Relaxed structures: Fm-3m LiI(100) on P212121 BaGeO3(001)

6 cells of LiI(100) on 4 of BaGeO3(001), with [001] along [010]; the film is strained by +2.6% and −4.5% in the plane and +1.1% along its normal. The learned potential PET-MAD placed the film on the substrate, for up to three pairs of terminations. DFT then relaxed up to 6 Å on each side of the interface, with the rest of the substrate held and the rest of the film rigid, and the same atoms of each slab alone.

The interface (24 Ba, 24 Ge, 42 I, 42 Li and 72 O atoms), relaxed in r2SCAN+rVV10:
204
Lattice="0 5.7 0 -18.3749 0 0 0 0 51.2" pbc="T T F"
O -17.296 5.239 6.51
O -12.703 5.239 6.51
O -8.109 5.239 6.51
O -3.515 5.239 6.51
Ba -15.072 1.008 6.914
Ba -10.478 1.008 6.914
Ba -5.884 1.008 6.914
Ba -1.291 1.008 6.914
O -17.3 2.298 7.441
O -12.706 2.298 7.441
O -8.113 2.298 7.441
O -3.519 2.298 7.441
Ge -17.59 3.985 7.625
Ge -12.997 3.985 7.625
Ge -8.403 3.985 7.625
Ge -3.809 3.985 7.625
O -14.794 4.011 7.964
O -10.2 4.011 7.964
O -5.606 4.011 7.964
O -1.013 4.011 7.964
O -17.093 4.425 9.325
O -12.5 4.425 9.325
O -7.906 4.425 9.325
O -3.312 4.425 9.325
Ge -15.316 4.561 9.593
Ge -10.722 4.561 9.593
Ge -6.128 4.561 9.593
Ge -1.535 4.561 9.593
O -15.021 0.567 9.677
O -10.428 0.567 9.677
O -5.834 0.567 9.677
O -1.24 0.567 9.677
Ba -17.378 1.796 10.398
Ba -12.784 1.796 10.398
Ba -8.19 1.796 10.398
Ba -3.597 1.796 10.398
O -14.97 3.496 10.897
O -10.376 3.496 10.897
O -5.782 3.496 10.897
O -1.189 3.496 10.897
O -17.205 0.644 12.771
O -12.611 0.644 12.771
O -8.018 0.644 12.771
O -3.424 0.644 12.771
Ba -14.821 4.665 13.248
Ba -10.227 4.665 13.248
Ba -5.633 4.665 13.248
Ba -1.04 4.665 13.248
O -17.179 3.449 13.902
O -12.585 3.449 13.902
O -7.992 3.449 13.902
O -3.398 3.449 13.902
Ge -16.887 1.754 14.051
Ge -12.293 1.754 14.051
Ge -7.7 1.754 14.051
Ge -3.106 1.754 14.051
O -15.103 1.648 14.369
O -10.509 1.648 14.369
O -5.915 1.648 14.369
O -1.322 1.648 14.369
O -17.4 1.202 15.693
O -12.806 1.202 15.693
O -8.212 1.202 15.693
O -3.618 1.202 15.693
Ge -14.59 1.097 16.011
Ge -9.997 1.097 16.011
Ge -5.403 1.097 16.011
Ge -0.809 1.097 16.011
O -14.882 5.101 16.16
O -10.289 5.101 16.16
O -5.695 5.101 16.16
O -1.101 5.101 16.16
Ba -17.118 3.885 16.814
Ba -12.524 3.885 16.814
Ba -7.93 3.885 16.814
Ba -3.337 3.885 16.814
O -14.908 2.206 17.29
O -10.315 2.206 17.29
O -5.721 2.206 17.29
O -1.127 2.206 17.29
O -17.162 5.042 19.138
O -3.599 5.073 19.107
O -12.664 4.974 19.236
O -8.111 4.982 19.232
Ba -5.911 1.017 19.644
Ba -1.291 1.063 19.631
Ba -15.063 1.021 19.674
Ba -10.481 0.987 19.68
O -17.324 2.254 20.322
O -3.534 2.272 20.273
O -12.694 2.2 20.448
O -8.144 2.193 20.415
Ge -17.591 3.958 20.403
Ge -3.877 3.96 20.386
Ge -12.999 3.898 20.536
Ge -8.416 3.895 20.53
O -1.005 4.154 20.553
O -5.647 4.021 20.747
O -14.778 3.983 20.822
O -10.19 4.011 20.852
O -3.321 4.581 21.969
O -17.116 4.512 22.051
O -12.491 4.436 22.188
O -7.87 4.392 22.185
Ge -1.525 4.504 22.264
Ge -15.346 4.578 22.429
Ge -6.073 4.571 22.417
O -14.995 0.562 22.503
O -10.428 0.574 22.526
O -5.865 0.579 22.493
Ge -10.705 4.574 22.487
O -1.196 0.458 22.567
Ba -3.499 1.704 23.063
Ba -17.434 1.752 23.183
Ba -12.805 1.772 23.25
Ba -8.19 1.755 23.228
O -1.256 3.139 23.221
O -5.602 3.459 23.634
O -15.117 3.436 23.692
O -10.37 3.432 23.725
Li -5.212 3.802 25.377
Li -15.415 3.713 25.478
Li -10.329 3.635 25.552
I -10.272 0.646 26.244
I -16.009 0.629 26.302
I -4.422 0.609 26.324
I -1.03 3.32 26.488
I -12.993 3.421 26.641
I -7.555 3.412 26.615
Li -1.582 0.437 26.918
Li -13.239 0.552 27.043
Li -7.376 0.55 27.044
Li -0.832 3.363 29.282
Li -16.384 0.557 29.508
I -1.072 0.52 29.626
I -16.295 3.406 29.599
I -4.201 3.404 29.591
I -7.237 0.549 29.719
I -13.275 0.55 29.726
Li -13.221 3.398 29.743
I -10.249 3.408 29.707
Li -7.118 3.397 29.738
Li -10.26 0.559 29.768
Li -4.108 0.557 29.791
I -16.381 0.549 32.682
Li -13.318 0.549 32.682
I -10.256 0.549 32.682
Li -7.194 0.549 32.682
I -4.131 0.549 32.682
Li -1.069 0.549 32.682
Li -16.381 3.399 32.682
I -13.318 3.399 32.682
Li -10.256 3.399 32.682
I -7.194 3.399 32.682
Li -4.131 3.399 32.682
I -1.069 3.399 32.682
Li -16.381 0.549 35.7
I -13.318 0.549 35.7
Li -10.256 0.549 35.7
I -7.194 0.549 35.7
Li -4.131 0.549 35.7
I -1.069 0.549 35.7
I -16.381 3.399 35.7
Li -13.318 3.399 35.7
I -10.256 3.399 35.7
Li -7.194 3.399 35.7
I -4.131 3.399 35.7
Li -1.069 3.399 35.7
I -16.381 0.549 38.718
Li -13.318 0.549 38.718
I -10.256 0.549 38.718
Li -7.194 0.549 38.718
I -4.131 0.549 38.718
Li -1.069 0.549 38.718
Li -16.381 3.399 38.718
I -13.318 3.399 38.718
Li -10.256 3.399 38.718
I -7.194 3.399 38.718
Li -4.131 3.399 38.718
I -1.069 3.399 38.718
I -13.315 0.552 41.659
I -7.19 0.552 41.659
I -1.065 0.552 41.659
I -16.378 3.402 41.659
I -10.253 3.402 41.659
I -4.128 3.402 41.659
Li -16.358 0.555 41.802
Li -10.233 0.555 41.802
Li -4.108 0.555 41.802
Li -13.296 3.406 41.802
Li -7.171 3.406 41.802
Li -1.046 3.406 41.802
Li -13.313 0.55 44.459
Li -7.188 0.55 44.459
Li -1.063 0.55 44.459
Li -16.376 3.4 44.459
Li -10.251 3.4 44.459
Li -4.126 3.4 44.459
I -16.375 0.548 44.751
I -10.25 0.548 44.751
I -4.125 0.548 44.751
I -13.312 3.398 44.751
I -7.187 3.398 44.751
I -1.062 3.398 44.751

The strained slab of Fm-3m LiI(100) alone (42 I and 42 Li atoms), relaxed in r2SCAN+rVV10:
84
Lattice="0 5.7 0 -18.3749 0 0 0 0 32" pbc="T T F"
I -16.362 0.547 6.936
I -10.243 0.543 6.938
I -4.123 0.544 6.942
I -13.3 3.397 6.939
I -7.183 3.393 6.941
I -1.051 3.395 6.937
Li -13.419 0.548 7.243
Li -7.3 0.545 7.248
Li -1.203 0.547 7.245
Li -16.385 3.397 7.238
Li -10.277 3.393 7.239
Li -4.165 3.396 7.241
Li -1.01 3.397 9.845
Li -16.373 0.548 9.86
Li -10.254 0.544 9.869
Li -4.119 0.545 9.895
Li -13.264 3.397 9.873
Li -7.141 3.394 9.876
I -13.312 0.545 10.044
I -7.19 0.541 10.046
I -1.063 0.545 10.044
I -16.374 3.397 10.045
I -10.249 3.392 10.046
I -4.125 3.393 10.044
I -16.379 0.543 12.995
Li -13.317 0.543 12.995
I -10.254 0.543 12.995
Li -7.192 0.543 12.995
I -4.129 0.543 12.995
Li -1.067 0.543 12.995
Li -16.379 3.393 12.995
I -13.317 3.393 12.995
Li -10.254 3.393 12.995
I -7.192 3.393 12.995
Li -4.129 3.393 12.995
I -1.067 3.393 12.995
Li -16.379 0.543 16.013
I -13.317 0.543 16.013
Li -10.254 0.543 16.013
I -7.192 0.543 16.013
Li -4.129 0.543 16.013
I -1.067 0.543 16.013
I -16.379 3.393 16.013
Li -13.317 3.393 16.013
I -10.254 3.393 16.013
Li -7.192 3.393 16.013
I -4.129 3.393 16.013
Li -1.067 3.393 16.013
I -16.379 0.543 19.031
Li -13.317 0.543 19.031
I -10.254 0.543 19.031
Li -7.192 0.543 19.031
I -4.129 0.543 19.031
Li -1.067 0.543 19.031
Li -16.379 3.393 19.031
I -13.317 3.393 19.031
Li -10.254 3.393 19.031
I -7.192 3.393 19.031
Li -4.129 3.393 19.031
I -1.067 3.393 19.031
I -13.313 0.546 21.972
I -7.188 0.546 21.972
I -1.063 0.546 21.972
I -16.376 3.396 21.972
I -10.251 3.396 21.972
I -4.126 3.396 21.972
Li -16.357 0.549 22.116
Li -10.232 0.549 22.116
Li -4.107 0.549 22.116
Li -13.294 3.4 22.116
Li -7.169 3.4 22.116
Li -1.044 3.4 22.116
Li -13.312 0.544 24.772
Li -7.187 0.544 24.772
Li -1.062 0.544 24.772
Li -16.374 3.394 24.772
Li -10.249 3.394 24.772
Li -4.124 3.394 24.772
I -16.373 0.542 25.064
I -10.248 0.542 25.064
I -4.123 0.542 25.064
I -13.31 3.392 25.064
I -7.186 3.392 25.064
I -1.061 3.392 25.064
